Relaxed surfaces of Al8Si (I4/mmm)

Miller indices refer to the conventional cell with roughly a = 8.5 Å, c = 4.0 Å. A slab's termination, or an adsorbate's site, needn't be the most stable one. Unless it was free, the lattice is the bulk crystal's, which may come from another functional.

A (301) slab with OH added as an adsorbate (Al32HOSi4), relaxed in r2SCAN with the first 18 atoms held:
38
Lattice="8.403 0 0 4.2015 7.3092 0 0 0 20.8114" pbc="T T F"
Al 1.42 0.805 5.67
Al 6.982 0.805 5.67
Al 2.808 3.247 5.698
Al 5.595 3.247 5.698
Al 8.403 3.234 5.679
Al 4.201 5.675 5.659
Al 7.003 5.689 5.686
Al 9.803 5.689 5.686
Si 4.201 0.849 5.797
Al 2.797 1.626 8.005
Al 5.606 1.626 8.005
Al 8.403 1.612 8.008
Si 4.201 4.047 8.043
Al 6.991 4.052 8.014
Al 9.815 4.052 8.014
Al 5.595 6.485 8.011
Al 8.403 6.487 8.008
Al 11.21 6.485 8.011
Al 6.998 2.4 10.228
Al 5.637 4.874 10.222
Si 4.218 7.265 10.175
Al 2.813 0.037 10.275
Al 5.618 0.024 10.254
Al 1.42 2.436 10.294
Al 4.216 2.45 10.27
Al 2.801 4.873 10.322
Al 8.43 4.879 10.307
Si 8.17 3.044 12.383
Al 4.333 5.799 12.436
Al 6.992 0.777 12.554
Al 1.435 0.884 12.557
Al 5.562 3.307 12.603
Al 7.056 5.703 12.55
Al 9.839 5.759 12.646
Al 4.219 0.882 12.691
Al 2.847 3.298 12.688
O 10.409 4.479 13.922
H 9.706 4.088 14.461

A (301) slab with OH added as an adsorbate (Al32HOSi4), relaxed in r2SCAN with the first 18 atoms held:
38
Lattice="8.403 0 0 4.2015 7.3092 0 0 0 20.8114" pbc="T T F"
Al 1.42 0.805 5.67
Al 6.982 0.805 5.67
Al 2.808 3.247 5.698
Al 5.595 3.247 5.698
Al 8.403 3.234 5.679
Al 4.201 5.675 5.659
Al 7.003 5.689 5.686
Al 9.803 5.689 5.686
Si 4.201 0.849 5.797
Al 2.797 1.626 8.005
Al 5.606 1.626 8.005
Al 8.403 1.612 8.008
Si 4.201 4.047 8.043
Al 6.991 4.052 8.014
Al 9.815 4.052 8.014
Al 5.595 6.485 8.011
Al 8.403 6.487 8.008
Al 11.21 6.485 8.011
Si 4.201 7.268 10.19
Al 2.78 0.005 10.265
Al 5.624 0.005 10.266
Al 1.393 2.394 10.265
Al 4.201 2.421 10.314
Al 7.008 2.393 10.266
Al 2.812 4.847 10.297
Al 5.59 4.847 10.298
Al 8.402 4.843 10.27
Si 8.398 3.065 12.524
Al 7.014 5.686 12.528
Al 9.789 5.684 12.53
Al 4.199 5.786 12.53
Al 4.199 0.82 12.578
Al 2.698 3.217 12.593
Al 5.699 3.217 12.595
Al 1.406 0.801 12.651
Al 6.99 0.8 12.656
O 4.203 4.081 13.682
H 4.2 4.096 14.651
